Relaxed point defects in Hf3Ge (P42/n)

Each is one defect in a periodic cell, named by the atoms that it adds and removes. Nearby atoms may have rearranged, and its site needn't be the most stable one. Unless it was free, the lattice is the bulk crystal's, which may come from another functional.

Cu in place of one Hf atom (CuGe16Hf47), relaxed in r2SCAN:
64
Lattice="0 0 10.8337 10.9359 0 0 0 10.9359 0" pbc="T T T"
Hf 1.217 2.391 0.143
Hf 4.249 3.075 0.158
Ge 8.653 5.979 0.18
Ge 7.794 10.414 0.188
Hf 3.656 7.054 1.191
Hf 1.855 9.426 1.258
Hf 5.129 10.208 1.332
Hf 10.21 0.356 1.383
Hf 6.234 5.105 1.39
Cu 0.407 6.178 1.418
Hf 7.03 1.844 1.482
Hf 9.369 3.624 1.498
Hf 2.371 4.325 2.53
Ge 5.998 7.748 2.513
Ge 10.438 8.662 2.536
Hf 3.044 1.2 2.562
Hf 8.578 6.668 2.846
Ge 0.511 2.294 2.892
Ge 4.935 3.211 2.896
Hf 7.912 9.729 2.857
Hf 1.525 7.262 3.847
Hf 3.872 9.116 3.86
Hf 4.678 5.861 4.01
Hf 0.784 10.549 4.03
Hf 5.849 0.77 4.083
Hf 10.511 4.647 4.146
Hf 9.113 1.584 4.222
Hf 7.303 3.913 4.177
Ge 3.203 0.504 5.227
Ge 2.268 4.97 5.211
Hf 6.66 7.901 5.258
Hf 9.741 8.501 5.268
Hf 1.204 2.426 5.573
Hf 4.263 3.048 5.568
Ge 8.627 5.979 5.609
Ge 7.758 10.436 5.606
Hf 0.355 6.199 6.749
Hf 3.62 7.014 6.655
Hf 1.848 9.379 6.652
Hf 10.2 0.364 6.803
Hf 6.187 5.112 6.8
Hf 5.115 10.209 6.752
Hf 7.025 1.842 6.909
Hf 9.385 3.644 6.903
Ge 5.981 7.755 7.929
Ge 10.436 8.653 7.938
Hf 3.039 1.199 7.975
Hf 2.412 4.283 7.983
Ge 0.504 2.285 8.323
Ge 4.959 3.194 8.321
Hf 8.51 6.664 8.275
Hf 7.92 9.739 8.284
Hf 1.608 7.292 9.286
Hf 3.901 9.1 9.327
Hf 5.861 0.76 9.512
Hf 10.56 4.721 9.548
Hf 4.692 5.866 9.464
Hf 0.772 10.545 9.46
Hf 9.124 1.579 9.647
Hf 7.303 3.886 9.637
Ge 3.219 0.511 10.641
Ge 2.221 4.98 10.659
Hf 6.681 7.912 10.679
Hf 9.81 8.442 10.709

Cu in place of one Ge atom (CuGe15Hf48), relaxed in r2SCAN:
64
Lattice="0 0 10.8337 10.9359 0 0 0 10.9359 0" pbc="T T T"
Hf 1.18 2.436 0.183
Hf 4.274 3.036 0.154
Ge 8.654 5.975 0.199
Ge 7.761 10.433 0.194
Hf 3.644 7.026 1.204
Hf 1.851 9.382 1.234
Hf 0.365 6.194 1.337
Hf 5.096 10.195 1.321
Hf 10.205 0.387 1.428
Hf 6.215 5.104 1.38
Hf 7.03 1.839 1.473
Hf 9.377 3.636 1.509
Ge 5.978 7.754 2.514
Ge 10.438 8.649 2.519
Hf 3.007 1.21 2.561
Hf 2.421 4.254 2.571
Cu 0.537 2.306 2.868
Ge 4.966 3.186 2.895
Hf 8.511 6.67 2.867
Hf 7.902 9.737 2.858
Hf 1.569 7.3 3.924
Hf 3.907 9.108 3.916
Hf 4.724 5.84 4.033
Hf 0.784 10.552 4.034
Hf 5.853 0.765 4.088
Hf 10.577 4.714 4.064
Hf 9.151 1.587 4.179
Hf 7.296 3.893 4.23
Ge 3.197 0.513 5.222
Ge 2.29 4.965 5.235
Hf 6.669 7.905 5.263
Hf 9.746 8.503 5.268
Hf 1.167 2.424 5.534
Hf 4.279 3.038 5.562
Ge 8.661 5.974 5.611
Ge 7.764 10.439 5.605
Hf 3.641 7.033 6.624
Hf 1.839 9.379 6.648
Hf 0.374 6.216 6.748
Hf 5.108 10.192 6.735
Hf 10.192 0.366 6.803
Hf 6.218 5.101 6.803
Hf 7.031 1.839 6.903
Hf 9.369 3.648 6.935
Ge 5.978 7.755 7.933
Ge 10.435 8.651 7.94
Hf 3.031 1.197 7.96
Hf 2.427 4.269 7.969
Ge 0.507 2.281 8.324
Ge 4.958 3.185 8.314
Hf 8.508 6.663 8.284
Hf 7.905 9.741 8.277
Hf 1.567 7.299 9.347
Hf 3.906 9.112 9.336
Hf 5.842 0.754 9.509
Hf 10.566 4.721 9.513
Hf 4.717 5.843 9.453
Hf 0.754 10.563 9.462
Hf 9.11 1.563 9.635
Hf 7.295 3.9 9.626
Ge 3.179 0.513 10.634
Ge 2.285 4.955 10.641
Hf 6.67 7.905 10.681
Hf 9.741 8.509 10.694
